Relaxed structures: Fm-3m Ag(111) on Cmce BaB2Se6(001)

18 cells of Ag(111) on 3 of BaB2Se6(001), with [3-2-1] along [010]; the film is strained by +1.9% and −1.6% in the plane and +0.1% along its normal. The learned potential PET-MAD placed the film on the substrate, for up to three pairs of terminations. DFT then relaxed up to 6 Å on each side of the interface, with the rest of the substrate held and the rest of the film rigid, and the same atoms of each slab alone.

The interface (Ag90B24Ba12Se72), relaxed in r2SCAN+rVV10:
198
Lattice="-4.3375 6.3585 0 -11.813 -12.7171 0 0 0 43.2" pbc="T T F"
Se -12.015 -2.417 6.592
Se -5.186 -2.417 6.592
Se -2.694 3.942 6.592
Se -11.388 -9.545 6.952
Se -12.435 -5.601 6.957
Se -5.606 -5.601 6.957
Se -8.896 -3.186 6.952
Se -3.114 0.757 6.957
Se -6.405 3.172 6.952
B -12.971 -8.767 7.959
B -12.583 -3.843 7.96
B -5.754 -3.843 7.96
B -10.48 -2.409 7.959
B -3.65 -2.409 7.959
B -3.262 2.515 7.96
Ba -9.344 -6.337 8.326
Ba -6.852 0.021 8.326
Ba -0.023 0.021 8.326
Se -10.014 -9.804 8.88
Se -12.703 -6.977 8.884
Se -7.522 -3.446 8.88
Se -10.211 -0.619 8.884
Se -3.382 -0.619 8.884
Se -5.031 2.913 8.88
Se -11.171 -3.651 9.487
Se -4.342 -3.651 9.487
Se -1.85 2.708 9.487
Se -8.882 -7.002 11.718
Se -6.39 -0.644 11.718
Se -3.898 5.715 11.718
Se -10.665 -10.211 12.182
Se -12.073 -6.513 12.182
Se -8.173 -3.853 12.182
Se -9.581 -0.155 12.182
Se -2.752 -0.155 12.182
Se -5.681 2.506 12.182
B -10.38 -7.081 13.157
B -15.091 -5.636 13.157
B -8.262 -5.636 13.157
Ba -11.49 -3.179 13.157
Ba -4.661 -3.179 13.157
B -7.888 -0.723 13.157
B -1.059 -0.723 13.157
B -5.77 0.722 13.157
Ba -2.169 3.179 13.157
Se -10.469 -8.864 14.131
Se -13.399 -6.204 14.131
Se -6.569 -6.204 14.131
Se -7.978 -2.506 14.131
Se -4.077 0.155 14.131
Se -5.486 3.853 14.131
Se -9.76 -5.715 14.595
Se -7.269 0.644 14.595
Se -0.439 0.644 14.595
Se -11.929 -2.535 16.867
Se -5.1 -2.535 16.867
Se -2.608 3.823 16.867
Se -11.23 -9.383 17.332
Se -12.638 -5.685 17.332
Se -5.809 -5.685 17.332
Se -8.738 -3.025 17.332
Se -3.317 0.673 17.332
Se -6.246 3.334 17.332
B -12.923 -8.815 18.306
Ba -9.321 -6.359 18.306
B -12.549 -3.902 18.306
B -5.72 -3.902 18.306
B -10.431 -2.457 18.306
B -3.601 -2.457 18.306
Ba -6.829 0 18.306
Ba 0 0 18.306
B -3.228 2.457 18.306
Se -9.904 -9.692 19.28
Se -12.834 -7.032 19.28
Se -7.413 -3.334 19.28
Se -10.342 -0.674 19.28
Se -3.512 -0.674 19.28
Se -4.921 3.025 19.28
Se -11.051 -3.823 19.744
Se -4.221 -3.823 19.744
Se -1.73 2.535 19.744
Se -15.735 -6.952 22.012
Se -6.364 -0.582 22.052
Se -8.907 -6.93 22.246
Se -9.699 -0.315 22.279
Se -2.894 -0.455 22.441
Se -10.308 -10.27 22.618
Se -12.221 -6.898 22.565
Se -8.102 -3.926 22.639
Se -5.504 2.36 22.635
Ba -4.773 -3.282 23.129
Ba -2.276 3.07 23.12
Ba -11.311 -2.92 23.308
B -8.044 -0.671 23.261
B -1.157 -0.774 23.362
B -10.491 -7.158 23.541
B -15.06 -5.681 23.509
B -5.736 0.608 23.649
B -8.311 -5.603 23.755
Se -7.895 -2.377 24.456
Se -5.374 3.864 24.514
Se -13.533 -6.517 24.642
Se -10.264 -8.911 24.664
Se -7.49 0.764 24.718
Se -0.614 0.759 24.673
Se -10.111 -5.569 24.818
Se -4.186 -0.169 24.783
Se -6.703 -6.056 24.976
Ag -5.272 -1.857 27.124
Ag -11.716 -12.507 27.198
Ag -11.404 -9.638 27.184
Ag -8.667 -8.638 27.166
Ag -13.73 -7.912 27.161
Ag -11.004 -6.854 27.231
Ag -8.331 -5.779 27.215
Ag -13.389 -5.078 27.169
Ag -5.674 -4.631 27.179
Ag -10.712 -4.005 27.239
Ag -8.013 -2.926 27.207
Ag -10.346 -1.228 27.189
Ag -2.58 -0.843 27.234
Ag -7.63 -0.126 27.216
Ag -4.924 0.954 27.207
Ag -2.26 2.017 27.227
Ag -7.312 2.721 27.193
Ag -4.579 3.749 27.198
Ag -10.674 -11.172 29.508
Ag -13 -9.396 29.52
Ag -10.314 -8.346 29.52
Ag -7.639 -7.29 29.534
Ag -12.662 -6.573 29.516
Ag -9.959 -5.52 29.537
Ag -7.29 -4.456 29.533
Ag -12.327 -3.763 29.524
Ag -4.601 -3.396 29.497
Ag -9.622 -2.683 29.523
Ag -6.926 -1.622 29.511
Ag -4.243 -0.575 29.536
Ag -9.279 0.142 29.503
Ag -1.546 0.486 29.533
Ag -6.581 1.199 29.524
Ag -3.895 2.252 29.538
Ag -6.23 4.012 29.525
Ag -3.54 5.09 29.52
Ag -12.31 -10.911 31.858
Ag -9.618 -9.851 31.858
Ag -11.961 -8.085 31.858
Ag -9.27 -7.025 31.858
Ag -14.305 -6.319 31.858
Ag -6.578 -5.965 31.858
Ag -11.613 -5.259 31.858
Ag -8.921 -4.199 31.858
Ag -6.229 -3.139 31.858
Ag -11.264 -2.433 31.858
Ag -3.538 -2.08 31.858
Ag -8.572 -1.373 31.858
Ag -5.881 -0.313 31.858
Ag -3.189 0.746 31.858
Ag -8.224 1.453 31.858
Ag -5.532 2.513 31.858
Ag -2.84 3.572 31.858
Ag -5.183 5.339 31.858
Ag -11.611 -12.429 34.198
Ag -11.262 -9.603 34.198
Ag -8.57 -8.543 34.198
Ag -13.605 -7.837 34.198
Ag -10.913 -6.777 34.198
Ag -8.222 -5.717 34.198
Ag -13.256 -5.011 34.198
Ag -5.53 -4.657 34.198
Ag -10.565 -3.951 34.198
Ag -7.873 -2.891 34.198
Ag -5.181 -1.831 34.198
Ag -10.216 -1.125 34.198
Ag -2.489 -0.771 34.198
Ag -7.524 -0.065 34.198
Ag -4.832 0.995 34.198
Ag -2.141 2.055 34.198
Ag -7.176 2.761 34.198
Ag -4.484 3.821 34.198
Ag -10.568 -11.119 36.557
Ag -12.911 -9.353 36.557
Ag -10.219 -8.293 36.557
Ag -15.254 -7.586 36.557
Ag -7.527 -7.233 36.557
Ag -12.562 -6.527 36.557
Ag -9.87 -5.467 36.557
Ag -7.179 -4.407 36.557
Ag -12.213 -3.701 36.557
Ag -4.487 -3.347 36.557
Ag -9.522 -2.641 36.557
Ag -6.83 -1.581 36.557
Ag -4.138 -0.521 36.557
Ag -9.173 0.185 36.557
Ag -1.446 0.538 36.557
Ag -6.481 1.245 36.557
Ag -3.79 2.305 36.557
Ag -6.133 4.071 36.557

The strained slab of Fm-3m Ag(111) alone (Ag90), relaxed in r2SCAN+rVV10:
90
Lattice="-4.3375 6.3585 0 -11.813 -12.7171 0 0 0 23.04" pbc="T T F"
Ag -11.721 -12.464 6.825
Ag -11.373 -9.639 6.824
Ag -8.68 -8.581 6.822
Ag -13.716 -7.874 6.822
Ag -11.024 -6.817 6.818
Ag -8.333 -5.753 6.824
Ag -13.366 -5.047 6.819
Ag -5.642 -4.693 6.826
Ag -10.674 -3.989 6.822
Ag -7.983 -2.926 6.824
Ag -5.291 -1.866 6.825
Ag -10.327 -1.16 6.823
Ag -2.597 -0.805 6.824
Ag -7.636 -0.1 6.822
Ag -4.947 0.961 6.821
Ag -2.254 2.017 6.827
Ag -7.286 2.727 6.822
Ag -4.594 3.785 6.824
Ag -10.669 -11.153 9.179
Ag -13.014 -9.387 9.182
Ag -10.322 -8.329 9.182
Ag -7.632 -7.269 9.18
Ag -12.666 -6.563 9.181
Ag -9.978 -5.503 9.18
Ag -7.287 -4.442 9.182
Ag -12.318 -3.738 9.179
Ag -4.59 -3.385 9.18
Ag -9.629 -2.676 9.18
Ag -6.935 -1.618 9.181
Ag -4.243 -0.555 9.181
Ag -9.276 0.15 9.184
Ag -1.553 0.506 9.183
Ag -6.583 1.211 9.18
Ag -3.895 2.27 9.18
Ag -6.237 4.039 9.181
Ag -3.543 5.097 9.181
Ag -12.308 -10.894 11.522
Ag -9.617 -9.834 11.522
Ag -11.96 -8.068 11.522
Ag -9.268 -7.008 11.522
Ag -14.303 -6.301 11.522
Ag -6.576 -5.948 11.522
Ag -11.611 -5.242 11.522
Ag -8.919 -4.182 11.522
Ag -6.228 -3.122 11.522
Ag -11.262 -2.416 11.522
Ag -3.536 -2.062 11.522
Ag -8.571 -1.356 11.522
Ag -5.879 -0.296 11.522
Ag -3.187 0.764 11.522
Ag -8.222 1.47 11.522
Ag -5.53 2.53 11.522
Ag -2.838 3.59 11.522
Ag -5.181 5.356 11.522
Ag -11.609 -12.412 13.862
Ag -11.26 -9.585 13.862
Ag -8.568 -8.526 13.862
Ag -13.603 -7.819 13.862
Ag -10.911 -6.759 13.862
Ag -8.22 -5.7 13.862
Ag -13.254 -4.993 13.862
Ag -5.528 -4.64 13.862
Ag -10.563 -3.933 13.862
Ag -7.871 -2.874 13.862
Ag -5.179 -1.814 13.862
Ag -10.214 -1.108 13.862
Ag -2.487 -0.754 13.862
Ag -7.522 -0.048 13.862
Ag -4.831 1.012 13.862
Ag -2.139 2.072 13.862
Ag -7.174 2.778 13.862
Ag -4.482 3.838 13.862
Ag -10.566 -11.102 16.221
Ag -12.909 -9.335 16.221
Ag -10.217 -8.276 16.221
Ag -15.252 -7.569 16.221
Ag -7.525 -7.216 16.221
Ag -12.56 -6.51 16.221
Ag -9.868 -5.45 16.221
Ag -7.177 -4.39 16.221
Ag -12.212 -3.684 16.221
Ag -4.485 -3.33 16.221
Ag -9.52 -2.624 16.221
Ag -6.828 -1.564 16.221
Ag -4.136 -0.504 16.221
Ag -9.171 0.202 16.221
Ag -1.445 0.556 16.221
Ag -6.479 1.262 16.221
Ag -3.788 2.322 16.221
Ag -6.131 4.088 16.221
